Relaxed point defects in RbCu2TaSe2Te2 (Ama2)

Each is one defect in a periodic cell, named by the atoms that it adds and removes. Nearby atoms may have rearranged, and its site needn't be the most stable one. Unless it was free, the lattice is the bulk crystal's, which may come from another functional.

One Se vacancy (Cu12Rb6Se11Ta6Te12, charge +2), loosely relaxed in r2SCAN+rVV10:
47
Lattice="-8.0594 0 5.8209 0 9.6513 -2.9104 -8.0594 0 -11.6417" pbc="T T T"
Cu -8.022 9.605 -13.006
Te -8.177 7.503 -11.451
Cu -6.057 8.264 -10.305
Ta -10.044 2.037 -10.212
Te -12.217 2.066 -8.735
Se -14.139 5.63 -8.684
Rb -10.51 5.83 -8.719
Te -7.947 2.106 -8.628
Se -14.116 9.529 -8.637
Ta -6.037 7.712 -7.659
Cu -10.116 1.984 -7.249
Ta -14.115 7.522 -7.25
Te -8.091 7.355 -6.125
Te -3.984 7.386 -6.121
Rb -14.223 3.599 -5.781
Se -10.055 3.976 -5.833
Se -10.151 0.045 -5.743
Se -6.055 0.269 -5.682
Rb -5.977 3.757 -5.743
Te -11.981 7.558 -5.645
Cu -6.034 7.585 -4.5
Cu -8.11 0.009 -4.377
Cu -3.991 0.018 -4.388
Ta -10.098 2.085 -4.381
Cu -12.147 0.002 -4.287
Se -5.989 5.672 -2.991
Se -6.02 9.563 -2.996
Te -12.257 2.203 -2.886
Rb -9.647 5.869 -2.914
Rb -2.008 5.946 -2.856
Te -4.1 2.017 -2.782
Te -7.97 2.07 -2.828
Cu -4.006 9.631 -1.553
Ta -6.038 7.584 -1.549
Cu -10.14 2.049 -1.432
Cu -1.902 1.955 -1.435
Se -10.07 0.066 -0.003
Rb -6.003 3.708 0.03
Se -1.931 3.941 -0.007
Se -10.188 4.002 0.025
Te -8.167 7.57 0.005
Te -3.93 7.554 -0.002
Se -1.925 0.007 0.052
Cu -8.028 0.001 1.364
Ta -10.074 2.066 1.426
Cu -6.056 7.594 1.484
Te -7.89 2.103 2.869

One Se vacancy (Cu12Rb6Se11Ta6Te12, charge -2), loosely relaxed in r2SCAN+rVV10:
47
Lattice="-8.0594 0 5.8209 0 9.6513 -2.9104 -8.0594 0 -11.6417" pbc="T T T"
Te -8.243 7.723 -11.601
Cu -8.113 0.087 -10.316
Ta -10.182 2.084 -10.288
Cu -6.451 8.304 -9.722
Te -7.984 2.254 -8.852
Se -5.87 5.846 -8.765
Te -12.264 2.037 -8.701
Se -14.05 5.722 -8.612
Rb -9.841 6.049 -8.649
Cu -7.867 9.368 -7.836
Cu -4.104 9.491 -7.545
Cu -10.082 2.04 -7.337
Ta -14.146 7.702 -7.245
Ta -5.904 7.69 -7.228
Se -10.115 0.026 -5.906
Se -10.028 3.981 -5.85
Se -14.118 0.017 -5.82
Rb -6.146 3.883 -5.836
Te -8.186 7.496 -5.761
Rb -13.807 3.79 -5.708
Te -3.837 7.323 -5.543
Te -12.21 7.841 -5.534
Ta -10.03 2.008 -4.477
Cu -12.1 0.06 -4.403
Cu -6.073 7.432 -4.32
Te -7.809 1.787 -3.16
Te -4.187 1.971 -3.186
Rb -1.916 5.879 -2.851
Rb -10.165 6.038 -2.862
Se -6.065 9.476 -2.873
Se -10.039 9.625 -2.903
Te -12.09 2.155 -2.842
Se -6.182 5.541 -2.783
Cu -9.85 1.881 -1.541
Cu -2.179 2.009 -1.542
Cu -4.061 9.578 -1.467
Ta -6.079 7.498 -1.431
Cu -8.049 9.596 -1.438
Se -9.761 3.899 -0.14
Se -2.332 3.976 -0.08
Se -2.099 0.063 -0.026
Rb -6.099 3.55 0.059
Te -8.187 7.536 0.118
Te -3.915 7.484 0.056
Ta -9.97 2.03 1.34
Cu -6.031 7.652 1.518
Te -7.956 2.057 3.029

One Se vacancy (Cu12Rb6Se11Ta6Te12, charge +1, atomic moments summing to 0.6 μB), loosely relaxed in r2SCAN+rVV10:
47
Lattice="-8.0594 0 5.8209 0 9.6513 -2.9104 -8.0594 0 -11.6417" pbc="T T T"
Cu -8.049 9.609 -13.054
Te -8.172 7.504 -11.506
Cu -6.039 8.051 -10.258
Ta -10.053 2.04 -10.228
Te -12.213 2.08 -8.743
Te -7.949 2.095 -8.66
Se -14.133 5.635 -8.713
Rb -10.437 5.878 -8.714
Se -14.122 9.549 -8.663
Ta -6.051 7.754 -7.456
Cu -10.11 1.994 -7.265
Ta -14.115 7.534 -7.274
Te -8.166 7.412 -6.001
Te -3.943 7.395 -6.007
Se -10.144 0.05 -5.766
Rb -5.972 3.761 -5.773
Se -10.129 3.981 -5.84
Se -6.047 0.179 -5.746
Rb -14.198 3.665 -5.745
Te -11.975 7.549 -5.704
Cu -6.046 7.557 -4.451
Cu -8.128 0.02 -4.389
Cu -3.969 0.009 -4.387
Ta -10.117 2.085 -4.399
Cu -12.143 0.004 -4.323
Se -6.021 9.555 -2.979
Te -7.967 2.115 -2.892
Te -12.249 2.162 -2.871
Se -6 5.649 -2.948
Rb -9.722 5.892 -2.903
Rb -2.002 5.96 -2.86
Te -4.102 2.05 -2.824
Cu -10.104 2.047 -1.451
Cu -1.919 1.966 -1.453
Ta -6.033 7.578 -1.533
Cu -8.026 9.648 -1.542
Cu -4.011 9.638 -1.547
Se -1.956 0.015 0.026
Se -10.061 0.065 -0.006
Rb -6.03 3.685 0.026
Se -1.942 3.948 -0.018
Se -10.111 3.998 0.016
Te -8.162 7.566 0.009
Te -3.917 7.561 0
Ta -10.054 2.065 1.419
Cu -6.044 7.611 1.472
Te -7.882 2.089 2.888

One Se vacancy (Cu12Rb6Se11Ta6Te12, charge -1, atomic moments summing to 0.6 μB), loosely relaxed in r2SCAN+rVV10:
47
Lattice="-8.0594 0 5.8209 0 9.6513 -2.9104 -8.0594 0 -11.6417" pbc="T T T"
Te -8.199 7.772 -11.526
Cu -8.095 0.088 -10.301
Ta -10.183 2.083 -10.292
Cu -6.332 8.335 -9.716
Te -7.986 2.259 -8.859
Se -5.942 5.796 -8.78
Te -12.267 2.038 -8.693
Rb -9.916 6.008 -8.673
Se -14.08 5.727 -8.581
Cu -7.86 9.391 -7.802
Cu -4.064 9.478 -7.487
Cu -10.077 2.027 -7.339
Ta -5.995 7.605 -7.246
Ta -14.137 7.708 -7.22
Se -10.108 0.024 -5.897
Se -10.005 3.973 -5.855
Se -14.098 0.007 -5.808
Rb -6.176 3.809 -5.846
Te -8.204 7.476 -5.766
Rb -13.826 3.756 -5.735
Te -3.85 7.493 -5.653
Te -12.18 7.83 -5.518
Ta -10.012 2.01 -4.477
Cu -12.088 0.055 -4.388
Cu -6.062 7.515 -4.33
Te -4.204 2.016 -3.158
Te -7.802 1.796 -3.13
Te -12.08 2.166 -2.861
Rb -1.938 5.922 -2.862
Rb -10.15 5.984 -2.863
Se -6.061 9.509 -2.861
Se -10.022 9.608 -2.927
Se -6.11 5.577 -2.841
Cu -9.86 1.88 -1.546
Cu -2.187 1.979 -1.536
Cu -4.052 9.581 -1.457
Ta -6.057 7.509 -1.445
Cu -8.056 9.581 -1.441
Se -9.821 3.884 -0.123
Se -2.328 3.963 -0.103
Se -2.085 0.047 -0.011
Rb -6.106 3.603 0.07
Te -8.167 7.505 0.099
Te -3.911 7.488 0.061
Ta -10.018 1.999 1.329
Cu -6.024 7.638 1.531
Te -7.993 2.04 3.002

One Te vacancy (Cu12Rb6Se12Ta6Te11, charge -2), loosely relaxed in r2SCAN+rVV10:
47
Lattice="-8.0594 0 5.8209 0 9.6513 -2.9104 -8.0594 0 -11.6417" pbc="T T T"
Te -8.151 7.925 -11.587
Se -9.711 3.83 -11.496
Cu -5.989 7.675 -10.211
Cu -7.871 0.39 -10.076
Ta -9.968 1.84 -10.123
Se -6.037 5.683 -8.794
Rb -10.178 5.872 -8.766
Te -12.273 2.125 -8.672
Se -14.263 5.699 -8.692
Se -6.014 9.623 -8.7
Cu -9.722 2.048 -7.539
Ta -14.099 7.646 -7.298
Ta -6.041 7.583 -7.341
Cu -8.064 9.647 -7.343
Se -9.984 0.136 -5.95
Se -9.7 3.913 -5.981
Rb -6.134 3.608 -5.875
Te -8.21 7.524 -5.877
Se -14.1 0.019 -5.769
Rb -14.235 3.584 -5.788
Te -3.949 7.541 -5.763
Te -11.906 7.565 -5.842
Cu -12.003 0.01 -4.495
Ta -10.01 2.085 -4.467
Cu -6.122 7.596 -4.376
Cu -4.064 0.029 -4.325
Te -12.231 2.176 -3.012
Se -6.156 5.625 -2.924
Rb -10.098 5.894 -2.935
Se -6.16 9.563 -2.912
Se -2.216 9.578 -2.943
Te -7.94 2.052 -2.836
Te -4.163 2.162 -2.846
Rb -1.865 5.93 -2.69
Cu -10.142 2.051 -1.48
Ta -6.134 7.56 -1.508
Cu -8.164 9.61 -1.507
Cu -2.009 1.935 -1.414
Se -10.17 0.077 0.008
Se -10.109 4.015 -0.003
Te -8.245 7.54 0.044
Te -3.993 7.558 -0.007
Rb -5.97 3.675 0.105
Cu -4.181 0.089 1.394
Ta -10.115 2.089 1.417
Cu -6.104 7.675 1.483
Te -7.962 2.059 2.896

One Te vacancy (Cu12Rb6Se12Ta6Te11, charge -1, atomic moments summing to 0.7 μB), loosely relaxed in r2SCAN+rVV10:
47
Lattice="-8.0594 0 5.8209 0 9.6513 -2.9104 -8.0594 0 -11.6417" pbc="T T T"
Se -9.643 3.875 -11.537
Te -8.19 7.72 -11.466
Ta -10.024 1.868 -10.234
Cu -5.971 7.631 -10.161
Cu -8.021 0.412 -9.62
Se -10.052 9.597 -8.8
Se -5.912 5.647 -8.749
Se -14.297 5.811 -8.709
Rb -10.335 5.862 -8.75
Se -6.042 9.584 -8.676
Te -12.166 2.141 -8.642
Cu -9.553 1.658 -7.662
Ta -6.009 7.551 -7.31
Cu -8.099 9.516 -7.323
Ta -14.187 7.699 -7.239
Se -9.45 3.687 -6.236
Rb -14.195 3.691 -5.86
Rb -5.938 3.649 -5.82
Te -8.179 7.405 -5.848
Te -11.948 7.624 -5.848
Te -3.921 7.58 -5.74
Se -14.309 0.128 -5.588
Ta -9.928 2.015 -4.607
Cu -12.112 0.076 -4.478
Cu -4.067 0.049 -4.334
Cu -6.089 7.589 -4.346
Te -12.127 2.306 -3.145
Rb -10.1 5.901 -2.976
Se -2.243 9.623 -2.992
Te -7.915 1.981 -2.918
Te -4.14 2.201 -2.878
Se -6.085 5.649 -2.857
Se -6.174 9.581 -2.922
Rb -2.015 5.975 -2.712
Cu -1.984 1.997 -1.466
Cu -10.1 2.061 -1.549
Ta -6.144 7.606 -1.472
Cu -8.19 9.63 -1.54
Se -10.07 4.023 -0.072
Se -10.189 0.097 -0.032
Te -8.284 7.58 0.033
Rb -6.018 3.678 0.114
Te -4.052 7.67 0.089
Cu -4.198 0.099 1.392
Ta -10.104 2.113 1.365
Cu -6.205 7.839 1.542
Te -7.951 2.084 2.851

One Rb vacancy (Cu12Rb5Se12Ta6Te12, charge -1), loosely relaxed in r2SCAN+rVV10:
47
Lattice="-8.0594 0 5.8209 0 9.6513 -2.9104 -8.0594 0 -11.6417" pbc="T T T"
Te -8.189 7.581 -11.613
Cu -8.062 0.011 -10.24
Ta -10.133 2.074 -10.244
Cu -6.036 7.646 -10.199
Te -7.926 2.199 -8.854
Se -6.022 5.674 -8.768
Se -14.121 5.661 -8.722
Rb -10.072 5.924 -8.698
Se -14.105 9.602 -8.718
Se -6.045 9.6 -8.726
Te -12.204 2.079 -8.625
Cu -9.979 1.999 -7.313
Ta -14.109 7.584 -7.318
Ta -6.034 7.575 -7.334
Cu -8.046 9.637 -7.3
Cu -4.029 9.647 -7.334
Se -9.875 3.974 -5.857
Se -10.045 0.052 -5.814
Rb -6.115 3.673 -5.806
Te -8.165 7.526 -5.799
Te -11.957 7.577 -5.819
Te -3.893 7.553 -5.806
Cu -12.084 0.026 -4.412
Ta -10.028 2.075 -4.428
Cu -6.022 7.642 -4.372
Te -12.204 2.186 -2.977
Te -7.926 2.07 -2.85
Te -4.172 2.099 -2.928
Se -6.034 5.661 -2.93
Rb -10.19 5.93 -2.907
Se -6.043 9.599 -2.886
Rb -1.892 5.939 -2.843
Cu -10.114 2.018 -1.479
Cu -2.051 2.003 -1.473
Ta -6.046 7.575 -1.503
Se -2.043 0.047 0.013
Se -10.074 0.055 -0.001
Se -10.089 3.991 -0.022
Se -2.253 3.975 -0.034
Te -8.183 7.54 0.005
Te -3.923 7.532 0.023
Rb -5.99 3.682 0.08
Cu -8.064 0.01 1.429
Ta -10.076 2.07 1.399
Cu -4.044 0.003 1.458
Cu -6.058 7.626 1.471
Te -7.952 2.124 2.944

One Cu vacancy (Cu11Rb6Se12Ta6Te12, charge -1), loosely relaxed in r2SCAN+rVV10:
47
Lattice="-8.0594 0 5.8209 0 9.6513 -2.9104 -8.0594 0 -11.6417" pbc="T T T"
Cu -8.066 9.609 -13.163
Te -8.111 7.517 -11.632
Ta -10.075 2.067 -10.239
Se -14.126 5.642 -8.82
Te -12.208 2.091 -8.705
Te -7.936 2.066 -8.737
Rb -9.989 6.009 -8.687
Se -14.099 9.607 -8.749
Se -6.043 9.55 -8.703
Se -6.028 5.625 -8.635
Ta -14.109 7.561 -7.373
Cu -10.058 1.99 -7.285
Ta -6.044 7.567 -7.303
Cu -12.072 9.594 -7.335
Se -10.036 0.042 -5.809
Rb -6.072 3.622 -5.771
Se -10.089 3.969 -5.843
Te -12.032 7.486 -5.842
Te -8.194 7.573 -5.753
Te -3.884 7.587 -5.767
Rb -14.099 3.826 -5.747
Cu -8.018 0.013 -4.381
Cu -4.067 0.02 -4.386
Ta -10.077 2.053 -4.413
Cu -6.029 7.655 -4.372
Te -12.222 2.048 -2.908
Te -7.953 2.124 -2.876
Te -4.155 2.131 -2.879
Se -6.023 5.674 -2.933
Rb -10.234 5.979 -2.901
Rb -1.945 5.98 -2.863
Se -6.046 9.613 -2.896
Cu -10.098 2.024 -1.455
Cu -2.012 2.044 -1.461
Ta -6.033 7.589 -1.511
Se -10.099 0.068 0.021
Se -2.021 0.066 -0.019
Rb -6.039 3.684 0.025
Se -10.106 3.999 -0.012
Se -2.026 4.002 -0.001
Te -8.18 7.541 -0.008
Te -3.892 7.552 0.003
Cu -8.074 0.002 1.411
Cu -4.02 0.001 1.405
Ta -10.086 2.083 1.413
Cu -6.04 7.646 1.422
Te -7.934 2.113 2.92

One Ta vacancy (Cu12Rb6Se12Ta5Te12, charge -5), relaxed in r2SCAN+rVV10:
47
Lattice="-8.0594 0 5.8209 0 9.6513 -2.9104 -8.0594 0 -11.6417" pbc="T T T"
Te -8.158 7.64 -11.599
Cu -8.073 0.038 -10.254
Ta -10.059 2.128 -10.234
Cu -6.034 7.68 -9.985
Se -6.022 5.483 -9.041
Se -14.122 9.638 -8.775
Te -12.204 2.146 -8.711
Te -7.918 2.135 -8.72
Se -9.979 9.63 -8.71
Rb -9.339 6.033 -8.537
Ta -14.183 7.591 -7.398
Cu -12.058 9.565 -7.4
Cu -10.05 1.952 -7.272
Cu -4.173 9.558 -7.322
Cu -7.879 9.39 -7.245
Se -6.063 0.116 -5.886
Rb -6.057 4.27 -5.927
Te -12.063 7.466 -5.903
Rb -13.965 3.633 -5.845
Se -10.151 3.93 -5.817
Te -3.846 7.576 -5.692
Te -8.278 7.503 -5.501
Ta -10.065 1.985 -4.411
Cu -6.012 7.595 -4.357
Te -12.194 1.961 -2.875
Te -7.897 2.008 -2.948
Te -4.192 2.099 -2.927
Rb -10.645 6.027 -2.865
Rb -2.117 6.025 -2.915
Se -6.027 9.59 -2.879
Se -5.82 5.627 -2.787
Cu -10.013 1.958 -1.468
Cu -2.077 2.097 -1.458
Ta -5.983 7.592 -1.468
Cu -8.078 9.628 -1.516
Te -8.221 7.493 -0.055
Se -10.116 0.038 0.042
Se -2.047 0.116 0.003
Rb -6.215 3.595 0.008
Se -10.021 3.954 -0.036
Se -2.002 4.069 -0.001
Te -3.869 7.627 0.131
Ta -10.101 2.042 1.412
Cu -6.115 7.661 1.409
Cu -4.035 0.04 1.454
Se -6.268 5.65 2.818
Te -7.954 2.051 2.965

One Ta vacancy (Cu12Rb6Se12Ta5Te12, charge -4, atomic moments summing to 0.7 μB), loosely relaxed in r2SCAN+rVV10:
47
Lattice="-8.0594 0 5.8209 0 9.6513 -2.9104 -8.0594 0 -11.6417" pbc="T T T"
Te -8.14 7.643 -11.577
Cu -8.068 0.031 -10.235
Ta -10.067 2.12 -10.239
Cu -6.005 7.673 -9.993
Se -6.023 5.492 -8.995
Se -14.325 5.666 -8.805
Te -7.926 2.146 -8.732
Te -12.212 2.151 -8.716
Se -14.114 9.628 -8.75
Se -9.991 9.647 -8.739
Rb -9.388 5.983 -8.589
Ta -14.157 7.589 -7.365
Cu -12.034 9.557 -7.388
Cu -4.158 9.564 -7.358
Cu -10.058 1.974 -7.289
Cu -7.935 9.478 -7.269
Se -6.078 0.114 -5.881
Rb -6.016 4.131 -5.916
Te -12.024 7.471 -5.878
Rb -13.987 3.638 -5.825
Se -10.161 3.939 -5.823
Te -3.955 7.556 -5.759
Te -8.123 7.517 -5.635
Ta -10.061 1.995 -4.419
Cu -5.998 7.612 -4.311
Te -12.192 1.963 -2.886
Te -7.898 2.072 -2.943
Te -4.193 2.084 -2.925
Rb -10.622 5.98 -2.869
Rb -2.125 6.02 -2.895
Se -5.859 5.646 -2.785
Se -6.028 9.604 -2.848
Cu -10.021 1.961 -1.473
Cu -2.067 2.075 -1.465
Cu -8.087 9.637 -1.511
Ta -6.006 7.599 -1.444
Se -10.114 0.028 0.027
Se -2.043 0.101 0.013
Rb -6.183 3.615 0.031
Se -10.028 3.95 -0.027
Se -2.022 4.055 -0.015
Te -8.241 7.521 -0.029
Te -3.879 7.61 0.133
Ta -10.107 2.033 1.408
Cu -6.108 7.667 1.422
Cu -4.033 0.028 1.472
Te -7.957 2.06 2.954

One interstitial Se atom (Cu12Rb6Se13Ta6Te12, charge -2), loosely relaxed in r2SCAN+rVV10:
49
Lattice="-8.0594 0 5.8209 0 9.6513 -2.9104 -8.0594 0 -11.6417" pbc="T T T"
Te -8.219 7.602 -11.655
Cu -8.078 0.043 -10.293
Ta -10.221 1.958 -10.282
Cu -6.085 7.714 -10.206
Te -12.428 1.872 -8.905
Se -6.228 5.74 -8.771
Te -8.128 2.098 -8.702
Se -14.064 5.704 -8.725
Rb -10.074 5.635 -8.351
Cu -10.381 2.054 -7.404
Ta -6.136 7.657 -7.355
Ta -14.103 7.651 -7.33
Cu -4.047 9.631 -7.342
Se -11.693 3.624 -6.062
Rb -5.338 3.81 -5.881
Te -3.961 7.494 -5.865
Se -14.085 0.01 -5.818
Se -6.06 0.031 -5.834
Se -10.055 0.156 -5.805
Te -11.994 7.638 -5.785
Te -8.252 7.675 -5.835
Rb -14.892 3.897 -5.738
Se -8.487 4.04 -5.609
Ta -10.031 2.361 -4.64
Cu -12.056 0.08 -4.378
Cu -8.064 0.132 -4.39
Cu -6.11 7.536 -4.424
Se -6.115 5.585 -2.964
Rb -10.031 5.822 -3.023
Se -6.112 9.491 -2.962
Se -2.02 9.611 -3
Te -4.185 2.066 -2.905
Te -12.157 2.168 -2.875
Rb -2.078 5.956 -2.859
Se -10.092 9.643 -2.878
Te -7.981 2.064 -2.736
Cu -4.054 9.472 -1.658
Cu -2.056 1.966 -1.481
Ta -6.083 7.491 -1.54
Cu -8.084 9.559 -1.491
Cu -10.109 1.957 -1.404
Rb -6.172 3.668 0.032
Se -2.28 3.922 -0.023
Te -8.203 7.465 0.015
Te -3.948 7.457 -0.01
Se -9.946 3.959 0.057
Ta -10.073 2.005 1.428
Cu -6.066 7.67 1.454
Te -7.95 2.004 2.954

One interstitial Se atom (Cu12Rb6Se13Ta6Te12, charge -1, atomic moments summing to 0.6 μB), loosely relaxed in r2SCAN+rVV10:
49
Lattice="-8.0594 0 5.8209 0 9.6513 -2.9104 -8.0594 0 -11.6417" pbc="T T T"
Te -8.242 7.585 -11.638
Ta -10.144 2.083 -10.301
Cu -8.121 0.054 -10.214
Cu -6.08 7.679 -10.237
Te -12.364 2.156 -8.928
Se -14.203 5.683 -8.777
Se -6.163 5.677 -8.834
Se -14.205 9.625 -8.763
Te -8.088 2.143 -8.651
Rb -10.068 5.91 -8.686
Se -6.137 9.602 -8.743
Cu -10.329 2.041 -7.382
Ta -14.187 7.614 -7.368
Ta -6.137 7.563 -7.36
Cu -8.176 9.502 -7.353
Cu -4.131 9.635 -7.345
Se -11.032 3.917 -6.06
Se -10.14 0.121 -5.854
Rb -5.535 3.76 -5.929
Te -3.972 7.533 -5.858
Te -12.035 7.616 -5.896
Rb -14.416 3.636 -5.811
Te -8.241 7.38 -5.801
Cu -12.153 0.038 -4.484
Ta -10.103 2.24 -4.51
Cu -6.073 7.568 -4.409
Se -8.317 4.049 -4.333
Rb -10.588 5.991 -2.965
Se -6.103 9.555 -2.967
Te -12.26 2.108 -2.947
Te -4.217 2.074 -2.906
Se -5.63 5.686 -2.924
Rb -2.012 6.012 -2.904
Se -10.185 9.624 -2.916
Te -7.998 1.664 -2.702
Cu -8.136 9.537 -1.57
Cu -10.18 1.914 -1.477
Cu -2.059 1.989 -1.511
Ta -5.976 7.573 -1.535
Rb -6.34 3.72 -0.075
Se -2.017 3.991 -0.101
Te -8.2 7.382 -0.136
Se -2.041 0.044 -0.035
Se -10.07 3.914 -0.039
Te -3.919 7.674 0.083
Cu -4.076 0.014 1.325
Ta -10.14 1.99 1.385
Cu -6.136 7.653 1.405
Te -7.987 1.975 2.873

One interstitial Te atom (Cu12Rb6Se12Ta6Te13, charge -2), loosely relaxed in r2SCAN+rVV10:
49
Lattice="-8.0594 0 5.8209 0 9.6513 -2.9104 -8.0594 0 -11.6417" pbc="T T T"
Cu -7.988 9.57 -13.222
Te -8.128 7.518 -11.643
Ta -10.071 1.952 -10.197
Cu -6.112 7.799 -10.122
Rb -9.375 5.816 -8.855
Se -14.058 9.54 -8.766
Te -7.855 1.955 -8.735
Se -5.953 5.738 -8.746
Te -12.12 2.234 -8.55
Ta -13.976 7.461 -7.32
Ta -6.01 7.61 -7.268
Cu -9.915 1.927 -7.249
Cu -8.027 9.587 -7.122
Te -12.092 5.377 -6.966
Se -9.249 3.834 -5.855
Rb -14.699 3.544 -5.84
Rb -5.791 3.65 -5.773
Te -3.826 7.571 -5.829
Se -9.99 0.012 -5.723
Se -6.093 0.021 -5.683
Te -8.117 7.467 -5.693
Te -12.022 8.271 -5.524
Cu -12.106 0.286 -4.499
Cu -4.008 0.03 -4.4
Ta -9.805 2.069 -4.396
Cu -5.915 7.639 -4.346
Te -12.092 2.53 -3.176
Rb -10.432 5.938 -3.189
Se -5.794 5.663 -2.913
Se -5.923 9.629 -2.881
Se -1.966 9.613 -2.926
Te -4.094 2.086 -2.842
Rb -2.14 6.025 -2.773
Te -7.837 2.007 -2.659
Cu -8.05 9.623 -1.626
Cu -1.919 1.93 -1.457
Cu -10.139 2.148 -1.493
Ta -5.951 7.597 -1.505
Te -8.205 7.486 -0.192
Se -10.113 0.129 -0.049
Se -2.124 3.888 -0.007
Se -10.128 4.058 0.02
Rb -5.818 3.793 0.175
Te -3.913 7.603 0.157
Ta -10.066 2.099 1.392
Cu -6.18 7.606 1.393
Cu -3.977 0.045 1.554
Te -7.891 2.028 2.833
Se -6.804 5.756 2.759

One interstitial Te atom (Cu12Rb6Se12Ta6Te13, charge -1, atomic moments summing to 0.6 μB), loosely relaxed in r2SCAN+rVV10:
49
Lattice="-8.0594 0 5.8209 0 9.6513 -2.9104 -8.0594 0 -11.6417" pbc="T T T"
Cu -7.985 9.633 -13.212
Te -8.139 7.569 -11.655
Ta -10.055 2.008 -10.192
Cu -6.108 7.786 -10.122
Rb -9.342 5.837 -8.856
Se -5.925 5.734 -8.765
Se -14.067 9.553 -8.772
Te -7.853 2.011 -8.736
Te -12.123 2.156 -8.575
Ta -14.031 7.472 -7.357
Cu -9.917 1.954 -7.251
Ta -5.995 7.602 -7.274
Cu -8.033 9.577 -7.155
Te -12.098 5.518 -6.922
Se -9.984 0.013 -5.758
Rb -14.651 3.54 -5.844
Rb -5.808 3.662 -5.769
Se -9.298 3.856 -5.841
Te -3.831 7.574 -5.81
Se -6.075 0.016 -5.687
Te -8.111 7.458 -5.716
Te -11.997 8.205 -5.528
Cu -12.088 0.225 -4.518
Cu -4 0.026 -4.389
Ta -9.828 2.058 -4.405
Cu -5.928 7.632 -4.345
Te -12.108 2.439 -3.149
Rb -10.333 5.913 -3.073
Se -5.845 5.658 -2.908
Se -5.938 9.616 -2.886
Te -4.092 2.09 -2.838
Rb -2.143 6.025 -2.801
Te -7.853 1.998 -2.694
Cu -8.047 9.628 -1.614
Cu -1.92 1.953 -1.455
Cu -10.131 2.119 -1.49
Ta -5.974 7.59 -1.501
Te -8.218 7.5 -0.174
Se -1.994 0.006 0.027
Se -10.103 0.117 -0.037
Se -2.071 3.921 -0.007
Se -10.118 4.042 0.009
Rb -5.845 3.766 0.137
Te -3.93 7.566 0.157
Ta -10.061 2.095 1.395
Cu -6.196 7.612 1.398
Cu -3.989 0.014 1.541
Se -6.787 5.73 2.749
Te -7.887 2.032 2.846

One interstitial Rb atom (Cu12Rb7Se12Ta6Te12, charge +1), loosely relaxed in r2SCAN+rVV10:
49
Lattice="-8.0594 0 5.8209 0 9.6513 -2.9104 -8.0594 0 -11.6417" pbc="T T T"
Rb -7.655 4.234 -11.849
Te -8.251 7.722 -11.656
Cu -8.123 0.084 -10.358
Ta -10.311 1.982 -10.196
Cu -6.103 7.655 -10.221
Te -8.009 2.212 -8.917
Se -6.157 5.619 -8.864
Rb -10.014 6.016 -8.691
Se -6.091 9.536 -8.688
Se -14.021 5.728 -8.629
Te -12.276 1.888 -8.481
Ta -6.091 7.481 -7.352
Cu -9.96 1.971 -7.273
Ta -14.11 7.721 -7.296
Cu -4.063 9.522 -7.334
Cu -8.057 9.517 -7.239
Se -14.129 0.018 -5.858
Rb -12.554 4.306 -5.852
Se -10.019 0.008 -5.791
Rb -5.878 3.625 -5.82
Se -9.396 3.875 -5.812
Te -8.173 7.425 -5.766
Te -3.95 7.409 -5.848
Te -11.969 7.798 -5.754
Cu -12.101 0.141 -4.484
Ta -9.874 2.005 -4.378
Cu -6.039 7.511 -4.327
Te -12.113 2.25 -2.989
Te -4.263 1.97 -2.936
Se -6.12 5.54 -2.866
Rb -2.402 5.882 -2.883
Se -10.114 9.6 -2.893
Se -2.17 9.625 -2.87
Rb -9.898 5.876 -2.809
Se -6.121 9.473 -2.83
Te -7.877 1.882 -2.728
Cu -10.085 1.933 -1.426
Cu -2.216 1.929 -1.423
Ta -6.12 7.457 -1.434
Cu -8.147 9.503 -1.43
Cu -4.133 9.522 -1.4
Se -10.085 3.885 0.037
Se -2.764 3.853 0.028
Te -8.232 7.44 0.137
Te -3.966 7.432 0.067
Rb -6.299 3.612 0.21
Ta -10.148 1.95 1.437
Cu -6.07 7.643 1.498
Te -8.06 1.935 3.028

One interstitial Cu atom (Cu13Rb6Se12Ta6Te12, charge +1), loosely relaxed in r2SCAN+rVV10:
49
Lattice="-8.0594 0 5.8209 0 9.6513 -2.9104 -8.0594 0 -11.6417" pbc="T T T"
Te -8.173 7.556 -11.62
Ta -10.071 2.064 -10.254
Cu -8.034 0.01 -10.216
Cu -6.047 7.658 -10.18
Te -12.22 2.09 -8.736
Te -7.936 2.124 -8.721
Se -14.063 5.682 -8.722
Se -6.082 5.668 -8.75
Rb -10.11 5.937 -8.733
Se -14.048 9.598 -8.686
Se -6.092 9.592 -8.692
Cu -10.08 2.061 -7.319
Ta -14.083 7.594 -7.302
Ta -6.065 7.57 -7.318
Cu -12.003 9.637 -7.293
Cu -4.057 9.628 -7.326
Se -10.06 0.081 -5.883
Se -10.083 4.012 -5.856
Rb -14.241 3.696 -5.819
Rb -5.989 3.693 -5.779
Te -8.206 7.489 -5.779
Te -3.922 7.532 -5.814
Te -11.939 7.509 -5.749
Cu -10.056 9.456 -5.523
Ta -10.073 2.09 -4.459
Cu -8.116 0 -4.375
Cu -6.045 7.633 -4.368
Te -12.225 2.134 -2.943
Te -7.943 2.135 -2.906
Te -4.161 2.061 -2.891
Se -6.049 5.656 -2.925
Rb -2.009 5.959 -2.879
Se -10.092 9.647 -2.921
Se -6.046 9.587 -2.904
Rb -10.02 5.919 -2.822
Cu -10.101 2.032 -1.485
Cu -2.009 1.993 -1.476
Ta -6.044 7.575 -1.498
Cu -8.064 9.626 -1.508
Cu -4.01 9.641 -1.521
Se -1.981 0.039 0.001
Se -10.129 3.955 -0.02
Se -2.023 3.973 -0.049
Te -8.171 7.549 0.044
Te -3.898 7.548 0.002
Rb -5.988 3.714 0.051
Ta -10.098 2.036 1.393
Cu -6.018 7.646 1.462
Te -7.949 2.093 2.882
